Relaxed point defects in CdSb4Se7 (C2/m)

Each is one defect in a periodic cell, named by the atoms that it adds and removes. Nearby atoms may have rearranged, and its site needn't be the most stable one. Unless it was free, the lattice is the bulk crystal's, which may come from another functional.

One Se vacancy (Cd5Sb20Se34, charge +2), loosely relaxed in r2SCAN+rVV10:
59
Lattice="6.7515 -10.1377 0.0557 6.7515 10.1377 0.0557 -3.5291 0 11.8754" pbc="T T T"
Cd 6.836 -6.165 0.132
Cd 0.072 0.004 0.14
Cd 6.813 6.154 0.13
Se 2.004 -1.981 0.609
Se 8.62 -0.01 0.629
Se 2.018 1.968 0.569
Se 8.735 -4.103 0.661
Se 8.73 4.112 0.654
Sb 3.891 -3.939 1.879
Sb 3.892 3.936 1.865
Sb 10.56 -2.075 1.994
Sb 10.562 2.087 1.973
Se 5.68 -1.973 2.381
Se 5.682 1.98 2.392
Se 5.594 -6.086 2.51
Se 5.582 6.071 2.519
Se 12.299 0.009 2.588
Sb 3.775 -0.003 3.254
Se 1.943 -2.022 4.219
Se 1.937 2.047 4.217
Se 8.679 -4.061 4.266
Se 8.664 -0.01 4.266
Se 8.677 4.036 4.275
Sb 6.934 -2.118 5.051
Sb 6.949 2.112 5.068
Sb 0.036 0.002 5.207
Sb 6.717 -6.074 5.277
Sb 6.72 6.064 5.282
Se 4.882 -0.014 5.675
Se 4.991 -4.081 5.91
Se 5.038 4.101 5.989
Se 5.068 -8.1 6.129
Se 5.055 8.126 6.086
Sb 3.048 6.086 6.644
Sb 3.043 -6.104 6.662
Sb 2.986 -2.091 6.688
Sb 2.968 2.059 6.69
Sb 9.72 -0.025 6.757
Se 1.327 -4.076 7.615
Se 8.036 -2.004 7.599
Se 1.356 0.025 7.621
Se 8.037 2.017 7.603
Se 1.332 4.096 7.61
Se 4.451 -2.019 9.429
Se 4.427 2.011 9.45
Se 4.349 -6.083 9.49
Se -2.596 -0.007 9.461
Se 4.36 6.119 9.497
Sb -0.789 2.032 9.927
Sb -0.757 -2.033 9.984
Sb 6.246 -4.023 10.119
Sb 6.201 -0.001 10.127
Sb 6.219 4.026 10.103
Se 1.326 -4.009 11.308
Se 1.342 4.012 11.304
Se 8.021 -2.039 11.41
Se 8.022 2.048 11.394
Cd 3.379 -2.16 11.881
Cd 3.386 2.146 11.91

One Se vacancy (Cd5Sb20Se34, charge -2), loosely relaxed in r2SCAN+rVV10:
59
Lattice="6.7515 -10.1377 0.0557 6.7515 10.1377 0.0557 -3.5291 0 11.8754" pbc="T T T"
Cd 6.87 2.011 0.147
Cd 6.86 -6.071 0.176
Se 2.003 -2.059 0.638
Se 8.775 -4.04 0.736
Se 8.731 -0.048 0.724
Se 2.002 2.007 0.659
Se 8.772 4.056 0.717
Sb 3.866 -4.05 1.885
Sb 10.718 -2.025 2.044
Sb 3.953 0.016 1.953
Sb 10.59 2.1 1.992
Sb 3.965 4.052 1.993
Se 5.711 -2.037 2.409
Se 5.756 6.076 2.462
Se 5.624 -6.112 2.556
Se 12.449 0.04 2.557
Se 5.725 2.012 2.575
Se 8.576 -4.046 4.323
Se 1.813 -2.037 4.331
Se 1.777 2.008 4.369
Se 8.641 3.834 4.432
Sb 6.926 -2.001 5.158
Sb 9.017 -0.069 5.177
Sb 0.013 0.04 5.321
Sb 6.774 6.159 5.329
Sb 6.667 -6.194 5.52
Sb 6.97 1.976 5.63
Se 4.745 -0.013 5.809
Se 4.742 4.082 5.831
Se 4.746 -4.129 5.886
Se 4.948 8.026 5.868
Se 4.96 -8.121 6.263
Sb 3.064 6.101 6.612
Sb 3.046 -2.012 6.718
Sb 3.053 2.02 6.701
Sb 3.011 -6.026 6.759
Se 8.392 -1.412 7.321
Se 1.187 -4.041 7.691
Se 1.217 -0.023 7.703
Se 1.199 4.1 7.768
Se 7.889 2.156 8.058
Se 4.516 -2.045 9.437
Se -2.39 -0.017 9.386
Se 4.446 6.079 9.438
Se 4.403 -6.065 9.587
Se 4.42 2.012 9.554
Sb -0.616 -2.023 10.02
Sb -0.613 1.953 10.026
Sb 6.303 3.947 10.015
Sb 6.24 0.029 10.131
Sb 6.236 -4.145 10.166
Se 1.374 -4.081 11.343
Se 8.123 -2.016 11.434
Se 1.336 0.033 11.351
Se 8.059 2.042 11.432
Se 1.337 4.031 11.391
Cd 3.276 -2.028 11.806
Cd 3.293 6.057 11.842
Cd -3.426 -0.017 11.874

One Se vacancy (Cd5Sb20Se34, charge -1, atomic moments summing to 0.5 μB), relaxed in r2SCAN+rVV10:
59
Lattice="6.7515 -10.1377 0.0557 6.7515 10.1377 0.0557 -3.5291 0 11.8754" pbc="T T T"
Cd 6.806 -6.082 0.063
Cd 6.806 2.021 0.068
Se 1.978 -2.033 0.62
Se 1.974 2.024 0.615
Se 8.743 -4.055 0.683
Se 8.701 -0.007 0.718
Se 8.746 4.052 0.679
Sb 3.875 -4.052 1.905
Sb 3.909 0.004 1.932
Sb 3.878 4.048 1.904
Sb 10.656 -2.043 1.998
Sb 10.649 2.051 1.997
Se 5.659 -6.091 2.499
Se 5.669 -2.032 2.484
Se 12.44 0.004 2.523
Se 5.668 2.035 2.499
Se 5.666 6.083 2.485
Se 1.825 -2.018 4.294
Se 1.829 2.009 4.297
Se 8.627 -4.045 4.368
Se 8.604 4.036 4.367
Sb 7.058 -1.942 5.289
Sb 0.024 0.025 5.272
Sb 7.027 1.958 5.344
Sb 6.779 6.164 5.342
Sb 6.782 -6.133 5.375
Se 4.869 -4.057 5.902
Se 4.878 0.002 5.883
Se 4.903 4.041 5.911
Se 4.913 -8.082 5.999
Se 4.882 8.112 5.976
Sb 9.279 -0.011 6.347
Sb 3.112 -5.984 6.656
Sb 3.054 -1.994 6.678
Sb 3.082 1.986 6.669
Sb 3.135 5.988 6.66
Se 1.243 -4.008 7.669
Se 1.238 0.016 7.664
Se 1.237 4.041 7.687
Se 8.027 -1.927 7.752
Se 8.023 1.943 7.796
Se -2.35 -0.007 9.363
Se 4.404 -6.073 9.497
Se 4.402 -2.035 9.487
Se 4.403 2.032 9.504
Se 4.424 6.072 9.488
Sb -0.587 -1.997 10.029
Sb -0.599 1.983 10.017
Sb 6.189 -4.088 10.097
Sb 6.156 -0.004 10.112
Sb 6.207 4.062 10.096
Se 1.329 -4.063 11.336
Se 1.307 0.005 11.333
Se 1.323 4.061 11.335
Se 8.066 -2.022 11.415
Se 8.059 2.025 11.414
Cd -3.47 -0.003 11.811
Cd 3.276 -2.025 11.925
Cd 3.267 6.081 11.909

One Cd vacancy (Cd4Sb20Se35, charge -2), relaxed in r2SCAN+rVV10:
59
Lattice="6.7515 -10.1377 0.0557 6.7515 10.1377 0.0557 -3.5291 0 11.8754" pbc="T T T"
Cd 6.756 2.003 0.058
Cd 6.755 6.074 0.059
Se 1.977 -2.041 0.628
Se 1.981 2.045 0.623
Se 8.664 -4.076 0.696
Se 8.688 -0.002 0.687
Se 8.672 4.067 0.695
Sb 3.749 -3.964 1.798
Sb 3.742 3.965 1.791
Sb 3.832 0.004 1.854
Sb 10.745 -1.97 1.996
Sb 10.74 1.975 1.987
Se 12.572 0 2.318
Se 5.644 -6.103 2.484
Se 5.611 -2.023 2.478
Se 5.606 2.027 2.482
Se 5.646 6.103 2.491
Se 1.908 -2.052 4.257
Se 1.906 2.041 4.254
Se 8.658 -4.06 4.359
Se 8.694 -0.01 4.43
Se 8.657 4.044 4.356
Sb 0.049 0.004 5.059
Sb 6.868 -6.039 5.238
Sb 6.866 6.056 5.239
Sb 6.919 -1.992 5.308
Sb 6.918 2.011 5.302
Se 4.988 -8.127 5.991
Se 4.984 -4.054 5.985
Se 4.99 0.001 5.991
Se 4.993 4.056 5.996
Se 4.991 8.129 5.99
Sb 3.116 -6.052 6.743
Sb 3.064 -2.008 6.681
Sb 3.063 1.992 6.677
Sb 3.114 6.042 6.744
Sb 9.934 -0.003 6.927
Se 1.322 -4.043 7.626
Se 1.284 0.011 7.555
Se 1.321 4.063 7.621
Se 8.074 -2.039 7.731
Se 8.073 2.053 7.726
Se 4.333 -6.104 9.493
Se 4.373 -2.026 9.5
Se 4.367 2.024 9.504
Se 4.335 6.104 9.5
Se -2.595 0.002 9.664
Sb -0.759 -1.971 9.994
Sb -0.763 1.969 9.986
Sb 6.147 -0.002 10.128
Sb 6.239 -3.963 10.192
Sb 6.232 3.962 10.183
Se 1.305 -4.064 11.286
Se 1.292 0.003 11.296
Se 1.314 4.074 11.286
Se 7.998 -2.041 11.357
Se 8.005 2.039 11.351
Cd 3.222 -6.075 11.924
Cd 3.227 -2.003 11.926

One Sb vacancy (Cd5Sb19Se35, charge -3), relaxed in r2SCAN+rVV10:
59
Lattice="6.7515 -10.1377 0.0557 6.7515 10.1377 0.0557 -3.5291 0 11.8754" pbc="T T T"
Cd 0.075 0.002 0.025
Cd 6.874 -6.178 0.123
Cd 6.741 -2.025 0.114
Cd 6.744 2.03 0.107
Cd 6.874 6.183 0.1
Se 8.688 0.001 0.65
Se 8.686 -4.032 0.673
Se 1.973 -2.004 0.681
Se 1.972 2.002 0.677
Se 8.678 4.034 0.668
Sb 10.601 -2.056 1.927
Sb 10.591 2.061 1.921
Sb 3.931 -3.882 1.994
Sb 3.949 3.889 2.004
Se 5.615 -6.097 2.502
Se 5.57 -1.894 2.509
Se 12.342 0.005 2.524
Se 5.579 1.898 2.505
Se 5.634 6.097 2.49
Se 8.643 -4.026 4.322
Se 1.918 -2.065 4.28
Se 8.627 -0.001 4.272
Se 1.913 2.044 4.277
Se 8.638 4.027 4.327
Sb 6.79 -2.084 5.047
Sb 6.789 2.088 5.045
Sb 0.082 0.007 5.217
Sb 6.858 -6.137 5.269
Sb 6.866 6.156 5.273
Se 4.947 -4.043 5.908
Se 4.928 4.042 5.882
Se 5.015 -8.107 6.017
Se 5.007 8.128 6.004
Se 4.971 -0.003 6.054
Sb 3.03 -6.107 6.746
Sb 3.111 -2.018 6.69
Sb 9.718 -0.015 6.733
Sb 3.114 2.009 6.674
Sb 3.029 6.095 6.743
Se 1.29 -4.086 7.647
Se 1.263 0.003 7.587
Se 8.066 2.036 7.648
Se 1.296 4.112 7.643
Se 8.064 -2.004 7.657
Se 4.321 -6.031 9.499
Se 4.353 -2.029 9.516
Se -2.322 0.001 9.462
Se 4.363 2.027 9.509
Se 4.319 6.021 9.484
Sb 6.078 -4.098 10.091
Sb 6.148 -0.005 10.091
Sb 6.079 4.091 10.086
Sb -0.447 -1.909 10.179
Sb -0.46 1.922 10.173
Se 1.29 -0.002 11.11
Se 1.309 -4.039 11.395
Se 8.05 -2.016 11.365
Se 8.046 2.022 11.365
Se 1.302 4.044 11.394

One Sb vacancy (Cd5Sb19Se35, charge -2, atomic moments summing to 0.7 μB), relaxed in r2SCAN+rVV10:
59
Lattice="6.7515 -10.1377 0.0557 6.7515 10.1377 0.0557 -3.5291 0 11.8754" pbc="T T T"
Cd 6.91 -6.171 0.084
Cd 6.788 -2.017 0.093
Cd 0.139 -0.003 0.107
Cd 6.782 2.015 0.078
Cd 6.913 6.174 0.093
Se 8.726 -4.025 0.694
Se 2.046 -2.003 0.683
Se 8.72 0.001 0.66
Se 2.038 1.999 0.678
Se 8.721 4.018 0.696
Sb 3.962 -3.871 1.991
Sb 10.638 -2.083 1.959
Sb 10.64 2.082 1.962
Sb 3.967 3.87 2
Se 5.682 -6.082 2.488
Se 5.582 -1.856 2.476
Se 5.588 1.858 2.472
Se 5.681 6.081 2.488
Se 12.4 -0.004 2.62
Se 8.602 -4.011 4.306
Se 1.801 -2.001 4.323
Se 8.583 -0.009 4.268
Se 1.79 2.001 4.311
Se 8.604 4.014 4.3
Sb 6.752 -2.076 4.997
Sb 6.758 2.096 4.996
Sb 6.809 -6.132 5.253
Sb 0.004 0.003 5.311
Sb 6.825 6.164 5.273
Se 4.827 -4.008 5.814
Se 4.822 4.007 5.803
Se 4.975 -8.095 5.992
Se 4.886 -0.001 5.991
Se 4.992 8.13 6.022
Sb 2.954 -6.096 6.724
Sb 3.099 -2.01 6.72
Sb 3.101 2.011 6.691
Sb 2.943 6.083 6.732
Sb 9.628 -0.004 6.763
Se 1.267 4.152 7.647
Se 1.259 -4.113 7.654
Se 8.032 -1.999 7.669
Se 1.17 0.012 7.668
Se 8.031 2.032 7.663
Se 4.389 -6.031 9.474
Se 4.417 -2.029 9.493
Se -2.335 -0.003 9.49
Se 4.425 2.026 9.481
Se 4.374 6.019 9.483
Sb 6.136 -4.097 10.122
Sb -0.465 -1.934 10.143
Sb 6.188 -0.004 10.108
Sb -0.461 1.924 10.148
Sb 6.133 4.084 10.124
Se 1.382 -0.008 10.968
Se 1.345 -4.046 11.4
Se 8.114 -2.003 11.413
Se 8.111 2.004 11.415
Se 1.336 4.044 11.402

One interstitial Se atom (Cd5Sb20Se36, charge -2), relaxed in r2SCAN+rVV10:
61
Lattice="6.7515 -10.1377 0.0557 6.7515 10.1377 0.0557 -3.5291 0 11.8754" pbc="T T T"
Cd 6.754 -6.074 0.084
Cd 0.057 0.015 0.052
Se 8.665 -4.07 0.627
Se 8.663 0.026 0.626
Se 1.95 2.052 0.652
Se 8.69 4.045 0.694
Se 1.935 -2.026 0.755
Sb 3.78 -4.021 1.891
Sb 10.619 -2.024 1.889
Sb 3.809 -0.03 1.896
Sb 3.893 4.077 1.93
Sb 10.577 2.012 1.959
Se 5.675 6.117 2.392
Se 5.584 -6.127 2.521
Se 5.587 -2.033 2.465
Se 12.37 -0.011 2.497
Se 5.655 2.065 2.475
Se 8.328 -4.266 4.249
Se 1.93 -2.066 4.334
Se 8.41 0.208 4.288
Se 1.765 1.997 4.335
Se 8.508 4.081 4.403
Se 4.03 8.094 4.674
Sb 6.79 -6.173 5.299
Sb 6.661 -2.029 5.344
Sb 6.831 2.108 5.272
Sb 0.054 -0.087 5.499
Sb 6.798 6.204 5.464
Se 4.797 4.254 5.707
Se 4.808 -0.035 5.857
Se 4.88 -8.324 6.018
Se 4.896 -4.03 6.029
Sb 3.043 6.188 6.391
Sb 9.812 -0.159 6.547
Sb 3.128 -2.02 6.68
Sb 3.032 2.141 6.71
Sb 3.006 -6.191 6.775
Se 5.708 8.125 7.218
Se 1.311 4.123 7.611
Se 1.336 -4.293 7.72
Se 7.832 -2.017 7.673
Se 8.07 1.955 7.684
Se 1.403 0.243 7.758
Se 4.386 2.079 9.443
Se 4.321 -6.124 9.488
Se 4.37 -2.009 9.496
Se -2.449 0.012 9.506
Se 4.353 6.053 9.513
Sb -0.677 -2.022 9.947
Sb -0.642 2.035 10.049
Sb 6.171 -4 10.076
Sb 6.186 -0.026 10.081
Sb 6.165 4.056 10.126
Se 8.056 -2.03 11.15
Se 1.264 4.061 11.312
Se 1.298 -4.088 11.361
Se 1.292 0.037 11.351
Se 8.027 2.02 11.383
Cd 3.221 -2.024 11.921
Cd 3.207 2.03 11.864
Cd 3.249 6.088 11.889

One interstitial Se atom (Cd5Sb20Se36, charge -1, atomic moments summing to 0.7 μB), relaxed in r2SCAN+rVV10:
61
Lattice="6.7515 -10.1377 0.0557 6.7515 10.1377 0.0557 -3.5291 0 11.8754" pbc="T T T"
Cd 0.036 0.034 0.049
Cd 6.749 -6.061 0.077
Se 1.947 2.057 0.642
Se 8.675 -4.061 0.656
Se 1.93 -2.027 0.682
Se 8.675 0.014 0.659
Se 8.688 4.036 0.686
Sb 3.784 -4.027 1.871
Sb 10.64 -2.029 1.927
Sb 3.811 -0.021 1.879
Sb 3.883 4.071 1.935
Sb 10.575 2.017 1.964
Se 5.59 -2.032 2.448
Se 5.686 6.108 2.416
Se 5.581 -6.102 2.503
Se 12.381 -0.009 2.522
Se 5.646 2.044 2.462
Se 8.352 -4.241 4.268
Se 1.953 -2.067 4.317
Se 8.412 0.187 4.3
Se 1.81 2.026 4.317
Se 8.562 4.052 4.387
Se 3.997 8.089 4.847
Sb 6.765 -6.177 5.281
Sb 6.67 -2.032 5.312
Sb 6.802 2.117 5.253
Sb 0.12 -0.041 5.436
Sb 6.877 6.154 5.421
Se 4.812 4.243 5.739
Se 4.821 -0.017 5.847
Se 4.897 -8.308 6.024
Se 4.909 -4.042 6.024
Sb 2.961 6.128 6.479
Sb 9.719 -0.089 6.61
Sb 3.137 -2.016 6.684
Sb 3.055 2.142 6.705
Sb 3.041 -6.188 6.764
Se 5.762 8.123 7.063
Se 1.258 4.084 7.617
Se 1.368 -4.266 7.698
Se 7.83 -2.007 7.679
Se 1.415 0.211 7.73
Se 8.024 1.999 7.683
Se 4.329 -6.1 9.498
Se 4.376 -2.01 9.498
Se -2.471 0.012 9.492
Se 4.389 2.055 9.456
Se 4.328 6.054 9.499
Sb -0.715 -2.023 9.966
Sb -0.643 2.032 10.043
Sb 6.157 -4.016 10.096
Sb 6.178 -0.018 10.107
Sb 6.158 4.06 10.116
Se 1.282 -4.065 11.327
Se 8.04 -2.027 11.252
Se 1.273 0.014 11.319
Se 1.256 4.046 11.318
Se 8.022 2.035 11.388
Cd 3.227 -2.024 11.914
Cd 3.203 2.014 11.863
Cd 3.229 6.059 11.887

One interstitial Cd atom (Cd6Sb20Se35, charge +2), loosely relaxed in r2SCAN+rVV10:
61
Lattice="6.7515 -10.1377 0.0557 6.7515 10.1377 0.0557 -3.5291 0 11.8754" pbc="T T T"
Cd 6.512 -6.195 0.105
Cd 6.561 -2.021 0.108
Cd 6.525 2.133 0.108
Cd 6.614 6.104 0.119
Cd 13.364 -0.035 0.201
Se 8.581 -4.043 0.473
Se 8.575 -0.014 0.479
Se 1.822 -2.03 0.631
Se 1.816 2.034 0.617
Se 8.582 4.051 0.676
Sb 10.172 -2.04 1.293
Sb 3.7 -4.061 1.927
Sb 3.697 0.02 1.917
Sb 3.737 4.066 1.92
Sb 10.483 2.024 1.985
Se 5.463 6.08 2.534
Se 5.466 -6.085 2.568
Se 5.472 -2.017 2.555
Se 12.222 0.019 2.619
Se 5.468 2.034 2.564
Cd 10.827 -2.001 4.143
Se 1.978 -2.042 4.236
Se 2.039 1.992 4.3
Se 8.829 -3.985 4.371
Se 8.804 -0.054 4.384
Se 8.785 4.071 4.351
Sb 0.3 0.049 5.189
Sb 7.043 6.032 5.231
Sb 6.985 -2.028 5.286
Sb 6.921 -6.124 5.365
Sb 6.911 2.065 5.37
Se 5.219 4.03 6.233
Se 5.248 -8.072 6.254
Se 5.273 -4.08 6.369
Se 5.29 0.041 6.407
Se 5.281 8.107 6.402
Sb 3.229 -6.072 6.711
Sb 3.145 -2.044 6.703
Sb 3.226 1.999 6.727
Sb 3.178 6.01 6.839
Sb 9.92 0.047 6.914
Se 1.477 -4.026 7.611
Se 1.477 -0.02 7.622
Se 8.227 -2.009 7.694
Se 8.209 2.07 7.721
Se 1.453 4.038 7.67
Se 4.106 -2.025 9.473
Se -2.5 0.004 9.518
Se 4.142 -6.115 9.554
Se 4.153 2.075 9.559
Se 4.261 6.072 9.563
Sb 5.89 -4.087 9.785
Sb 5.893 0.031 9.791
Sb -0.698 -2.03 10.086
Sb -0.734 2.027 10.062
Sb 6.032 4.056 10.122
Se 8.019 -2.026 11.029
Se 1.169 -4.067 11.34
Se 1.157 0.021 11.329
Se 1.161 4.111 11.331
Se 7.909 1.965 11.394

One interstitial Cd atom (Cd6Sb20Se35, charge +1, atomic moments summing to 0.6 μB), relaxed in r2SCAN+rVV10:
61
Lattice="6.7515 -10.1377 0.0557 6.7515 10.1377 0.0557 -3.5291 0 11.8754" pbc="T T T"
Cd 6.598 -6.16 0.101
Cd 6.595 -2.029 0.119
Cd 6.589 2.109 0.104
Cd 6.644 6.104 0.115
Cd 13.39 -0.015 0.153
Se 8.612 -4.036 0.58
Se 1.855 -2.027 0.618
Se 8.599 -0.012 0.583
Se 1.849 2.028 0.622
Se 8.601 4.06 0.677
Sb 10.304 -2.019 1.44
Sb 3.718 -4.054 1.916
Sb 3.714 0.015 1.912
Sb 3.784 4.08 1.937
Sb 10.544 2.021 1.991
Se 5.518 -6.063 2.548
Se 5.489 -2.022 2.549
Se 5.513 2.017 2.549
Se 5.506 6.088 2.52
Se 12.262 0.002 2.565
Se 1.974 -2.044 4.266
Cd 10.686 -2.037 4.264
Se 2.003 1.99 4.301
Se 8.775 -4.078 4.381
Se 8.773 0.01 4.381
Se 8.754 4.082 4.353
Sb 0.252 0.034 5.187
Sb 6.889 -6.1 5.33
Sb 6.948 -2.026 5.265
Sb 6.885 2.043 5.324
Sb 6.995 6.039 5.252
Se 5.121 -8.098 6.114
Se 5.123 4.043 6.142
Se 5.16 -4.057 6.165
Se 5.171 0.022 6.188
Se 5.264 8.112 6.438
Sb 3.192 -6.073 6.705
Sb 3.127 -2.049 6.71
Sb 3.188 1.983 6.716
Sb 9.867 0.082 6.938
Sb 3.103 5.985 6.892
Se 1.419 -4.024 7.626
Se 1.415 -0.002 7.621
Se 8.119 -2.013 7.689
Se 8.147 2.091 7.73
Se 1.382 4.015 7.681
Se 4.217 -6.087 9.546
Se 4.191 -2.025 9.518
Se -2.464 0.02 9.497
Se 4.208 2.035 9.554
Se 4.27 6.07 9.561
Sb 5.997 -4.055 9.939
Sb 5.996 -0.009 9.95
Sb -0.663 -2.034 10.074
Sb -0.698 2.058 10.062
Sb 6.041 4.017 10.115
Se 8.059 -2.028 10.989
Se 1.189 -4.065 11.332
Se 1.187 0.02 11.332
Se 1.185 4.103 11.332
Se 7.935 1.993 11.383

One interstitial Sb atom (Cd5Sb21Se35, charge +5), relaxed in r2SCAN+rVV10:
61
Lattice="6.7515 -10.1377 0.0557 6.7515 10.1377 0.0557 -3.5291 0 11.8754" pbc="T T T"
Cd 6.657 -6.028 0.113
Cd 6.648 2.007 0.088
Cd 6.702 -2.067 0.232
Se 1.854 -1.995 0.54
Se 1.86 2.009 0.499
Se 8.659 -4.112 0.612
Se 8.615 4.073 0.588
Se 8.71 -0.047 0.656
Sb 3.562 3.724 1.609
Sb 3.64 -4.096 1.844
Sb 10.62 -1.739 1.781
Sb 3.726 -0.139 1.826
Sb 10.553 2.128 1.927
Se 6.381 6.721 2.392
Se 5.517 -6.022 2.544
Se 12.378 0.174 2.464
Se 5.455 1.948 2.478
Se 5.452 -2.069 2.566
Sb 4.343 5.821 3.821
Se 8.441 -4.301 4.317
Se 8.693 0.028 4.259
Se 1.766 2.019 4.337
Se 8.805 4.113 4.328
Se 2.111 -1.935 4.375
Sb 6.987 2.013 5.126
Sb 6.794 -1.944 5.226
Sb 0.245 0.003 5.219
Sb 7.347 6.167 5.268
Sb 6.741 -6.144 5.387
Se 4.713 7.905 5.512
Se 4.983 4.144 5.777
Se 5.027 -8.094 6.072
Se 5.196 0.043 6.205
Se 5.127 -4.011 6.306
Sb 9.79 -0.056 6.684
Sb 3.18 -6.098 6.791
Sb 3.078 2.051 6.79
Sb 3.261 -1.987 6.893
Sb 2.967 6.11 6.954
Se 8.174 1.99 7.602
Se 1.467 -3.932 7.732
Se 8.065 -1.929 7.688
Se 1.403 0.057 7.663
Se 1.273 3.948 7.7
Se -2.453 0.009 9.361
Se 4.341 6.093 9.417
Se 4.196 -6.135 9.5
Se 4.272 2.005 9.541
Se 4.205 -2.025 9.618
Sb -0.72 1.98 9.845
Sb 5.951 -4.098 9.988
Sb -0.573 -2.03 10.026
Sb 6.051 -0.028 10.015
Sb 6.161 3.997 10.077
Se 7.986 -2.04 11.233
Se 1.217 3.997 11.21
Se 1.183 -4.044 11.305
Se 1.241 -0.049 11.289
Se 7.976 2.087 11.335
Cd 2.994 5.944 11.726
Cd 9.82 -0.061 11.833

One interstitial Sb atom (Cd5Sb21Se35, charge +3), loosely relaxed in r2SCAN+rVV10:
61
Lattice="6.7515 -10.1377 0.0557 6.7515 10.1377 0.0557 -3.5291 0 11.8754" pbc="T T T"
Cd 6.605 -2.077 0.076
Cd 6.582 2.12 0.084
Se 8.646 -4.069 0.3
Se 8.636 -0.083 0.342
Se 1.882 -2.061 0.542
Se 1.883 2.008 0.56
Se 8.649 3.999 0.626
Sb 10.196 -2.095 1.001
Sb 3.74 -4.1 1.848
Sb 3.725 -0.051 1.857
Sb 3.808 3.986 1.874
Sb 10.641 1.996 1.968
Se 5.562 -6.082 2.494
Se 5.501 -2.062 2.516
Se 12.431 0.027 2.533
Se 5.509 1.962 2.537
Se 5.606 5.984 2.517
Sb 10.755 -2.044 3.905
Se 1.925 -2.058 4.13
Se 2.025 1.962 4.234
Se 8.843 -4.049 4.34
Se 8.821 -0.033 4.33
Se 8.763 4.049 4.263
Sb 0.32 0.041 5.062
Sb 7.045 5.977 5.118
Sb 6.9 -6.15 5.329
Sb 6.992 -2.038 5.266
Sb 6.895 2.041 5.337
Se 5.134 -8.083 5.976
Se 5.16 4 6.087
Se 5.19 8.067 6.253
Se 5.308 -4.086 6.364
Se 5.313 0.018 6.381
Sb 3.19 -6.088 6.641
Sb 3.061 -2.067 6.636
Sb 3.197 1.956 6.683
Sb 3.157 5.967 6.849
Sb 9.917 0.056 6.9
Se 1.446 -4.021 7.566
Se 1.449 -0.053 7.573
Se 1.426 3.941 7.649
Se 8.22 -2.017 7.659
Se 8.206 2.099 7.706
Se 4.202 -6.193 9.45
Se 4.062 -2.054 9.374
Se -2.352 -0.018 9.415
Sb 5.853 -4.112 9.497
Se 4.174 2.047 9.5
Se 4.361 6.032 9.5
Sb 5.865 -0.02 9.581
Sb -0.584 -2.076 10.02
Sb -0.591 2.011 10.041
Sb 6.101 3.993 10.071
Se 8.138 -2.089 10.824
Se 1.231 -4.119 11.278
Se 1.226 -0.011 11.29
Se 7.97 1.915 11.347
Se 1.237 4.079 11.298
Cd 3.038 -6.263 11.879
Cd 9.846 -0.11 11.889
Cd 3.149 6.071 11.929

One interstitial Sb atom (Cd5Sb21Se35, charge +4, atomic moments summing to 0.7 μB), loosely relaxed in r2SCAN+rVV10:
61
Lattice="6.7515 -10.1377 0.0557 6.7515 10.1377 0.0557 -3.5291 0 11.8754" pbc="T T T"
Cd 6.663 -6.046 0.124
Cd 6.652 2.001 0.087
Cd 6.715 -2.064 0.244
Se 1.843 1.963 0.438
Se 1.886 -1.997 0.509
Se 8.655 -4.117 0.619
Se 8.61 4.074 0.593
Se 8.716 -0.049 0.678
Sb 3.528 3.692 1.585
Sb 3.637 -4.096 1.824
Sb 10.667 -1.763 1.804
Sb 3.719 -0.132 1.794
Sb 10.538 2.124 1.898
Se 6.39 6.76 2.378
Se 5.499 -6.028 2.529
Se 12.382 0.188 2.459
Se 5.46 1.967 2.465
Se 5.44 -2.068 2.559
Sb 4.358 5.758 3.783
Se 8.656 0.019 4.281
Se 1.833 2.001 4.335
Se 8.783 4.093 4.337
Se 8.443 -4.139 4.367
Se 2.122 -1.937 4.402
Sb 6.967 2.02 5.15
Sb 0.248 0.023 5.229
Sb 6.763 -1.957 5.281
Sb 7.321 6.169 5.259
Sb 6.765 -6.138 5.36
Se 4.713 7.905 5.466
Se 4.977 4.149 5.827
Se 5.066 -8.122 6.174
Se 5.151 0.062 6.247
Se 5.123 -4.01 6.345
Sb 9.828 -0.059 6.675
Sb 3.186 -6.118 6.789
Sb 3.096 2.053 6.788
Sb 3.26 -1.982 6.907
Sb 2.941 6.124 6.922
Se 8.173 1.978 7.602
Se 1.46 -3.983 7.709
Se 8.059 -1.934 7.691
Se 1.388 0.07 7.671
Se 1.281 3.989 7.691
Se -2.462 -0.02 9.336
Se 4.344 6.103 9.434
Se 4.19 -6.117 9.509
Se 4.275 2.009 9.548
Se 4.207 -2.023 9.635
Sb -0.748 1.971 9.786
Sb 5.952 -4.088 9.991
Sb -0.555 -2.036 10.006
Sb 6.047 -0.022 10.042
Sb 6.136 4.019 10.071
Se 7.998 -2.038 11.236
Se 1.22 3.993 11.2
Se 1.193 -4.042 11.293
Se 1.263 -0.047 11.267
Se 7.972 2.074 11.315
Cd 2.996 5.94 11.741
Cd 9.828 -0.071 11.825
